Relaxed structures from a DFT study of Mg on Si's site next to interstitial K in SiO2 (P3221)

They can include metastable forms, forms that only their symmetry keeps from distorting, and reference structures, such as a clean host or a free molecule. Many lattices were held, and may come from another functional. Learned potentials proposed many of the starting structures, and made any amorphous part.

A supercell with the defect (1 K, 1 Mg, 96 O and 47 Si atoms, charge -1), relaxed in r2SCAN:
145
Lattice="-12.2981 4.2602 0 -2.4596 -12.7805 0 7.3788 4.2602 10.8321" pbc="T T T"
Si -1.119 -2.004 0.023
Si -8.535 2.304 0.071
Si -11.072 -2.194 0.198
O -11.908 -5.909 0.431
O -4.55 -10.307 0.506
O -2.108 -6.083 0.512
O -6.851 -6.003 0.46
O -4.542 -1.789 0.563
O -7.072 2.445 0.71
O -12.006 2.599 0.72
O -9.003 -7.446 0.81
O -9.617 -1.981 0.83
O -7.026 -2.301 1.137
O -4.541 1.884 1.137
O -2.084 -10.802 1.205
O -4.498 -6.709 1.221
O -2.116 -2.54 1.178
O -9.571 1.829 1.213
O -12.102 -2.675 1.367
Mg -10.607 -6.859 1.524
Si -3.599 -10.742 1.738
Si -6.013 -6.473 1.753
Si -1.296 -6.509 1.833
Si -3.583 -2.259 1.779
Si -5.982 2.076 1.828
Si -8.428 -2.121 1.903
Si -11.026 2.016 1.878
O -11.819 -7.962 2.423
O -11.563 0.569 2.369
O -1.615 0.631 2.384
O -6.49 -7.845 2.451
O -4.11 -3.615 2.471
O -6.341 0.673 2.539
O -1.969 -7.77 2.595
O -10.085 -5.519 2.806
O -8.452 -0.799 2.827
O -3.745 -9.64 2.931
K -0.173 -9.517 2.86
O -6.029 -5.326 2.901
O -1.253 -5.308 2.894
O -8.57 -3.373 2.864
O -3.516 -1.1 2.904
O -5.93 3.191 2.987
O 1.261 -1.301 3.19
Si -7.432 -8.459 3.609
Si -0.172 -4.307 3.552
Si -5.103 -4.211 3.598
Si -2.546 0.01 3.56
Si 2.166 -0.011 3.643
Si -7.438 0.167 3.609
Si -2.914 -8.503 3.699
Si -9.577 -4.331 3.67
O -10.833 -3.387 4.218
O -5.995 -3.029 4.222
O -3.459 1.151 4.238
O -8.294 1.399 4.188
O -8.336 -7.338 4.31
O -1.016 -3.173 4.31
O 1.151 1.099 4.325
O -3.853 -7.411 4.39
O 0.776 -5.106 4.581
O -1.631 -0.651 4.716
O -1.953 -9.205 4.821
O -4.246 -4.863 4.813
O -6.676 -0.577 4.824
O -4.04 3.651 4.76
O -9.143 3.802 4.867
O -8.777 -4.807 5.01
Si 1.305 -6.451 5.295
Si -6.105 -1.96 5.425
Si -1.141 -2.018 5.424
Si -3.601 2.249 5.414
Si -8.479 2.447 5.402
Si -8.473 -6.297 5.526
Si -3.708 -6.222 5.484
Si 1.104 2.205 5.496
O -2.167 -6.031 5.929
O -9.571 -1.87 5.982
O 2.607 2.513 6.022
O 0.288 -1.756 6.118
O -4.654 -1.723 6.084
O -7.053 2.728 6.102
O -2.193 2.455 6.175
O -7.08 -6.244 6.322
O 0.247 -6.911 6.436
O -2.214 -2.516 6.526
O 2.84 -2.464 6.504
O -4.672 1.733 6.507
O -7.195 5.987 6.508
O -7.092 -2.516 6.574
O 0.223 1.719 6.745
O -4.546 -6.679 6.78
Si -1.174 -6.547 7.105
Si -8.571 -2.297 7.177
Si -3.651 -2.286 7.225
Si 1.386 -2.309 7.168
Si -6.09 2.047 7.207
Si 3.66 2 7.153
Si -1.24 1.969 7.387
Si -6.01 -6.616 7.451
O 1.016 -3.818 7.624
O -1.8 -7.863 7.79
O 3.149 0.628 7.824
O -6.713 0.674 7.77
O 3.235 -7.926 7.869
O -4.213 -3.67 7.853
O -1.744 0.607 8.06
O -3.903 4.737 8.117
O -1.007 -5.398 8.226
O 3.744 -5.383 8.287
O 3.773 3.12 8.315
O -3.558 -1.207 8.41
O 1.437 -1.248 8.392
O -5.918 3.082 8.435
O -1.145 3.135 8.5
O -6.016 -5.468 8.578
Si 0.004 -4.275 8.8
Si -7.614 0.011 8.944
Si 2.273 -8.558 8.998
Si 2.281 -0.028 9.018
Si -0.17 4.305 9.035
Si -5.09 -4.249 9.097
O -0.749 -2.924 9.215
Si -2.653 -0.131 9.193
Si -4.979 4.155 9.179
O 1.333 -7.415 9.64
O 3.736 -3.117 9.614
O -6.091 -3.14 9.688
O 1.335 1.106 9.679
O -5.889 5.366 9.73
O -3.627 0.983 9.844
O -1.083 5.42 9.751
O 0.842 -4.873 10.047
O -6.663 -0.603 10.076
O 0.905 3.689 10.075
O -4.077 -4.827 10.223
O 3.277 -0.59 10.167
O 5.651 3.575 10.158
O -1.698 -0.786 10.307
O -4.204 3.469 10.413
Si 1.34 -6.236 10.745
Si -0.925 -2.187 10.668
Si 3.767 -1.999 10.779
Si -5.99 -1.92 10.771
Si 1.358 2.304 10.77
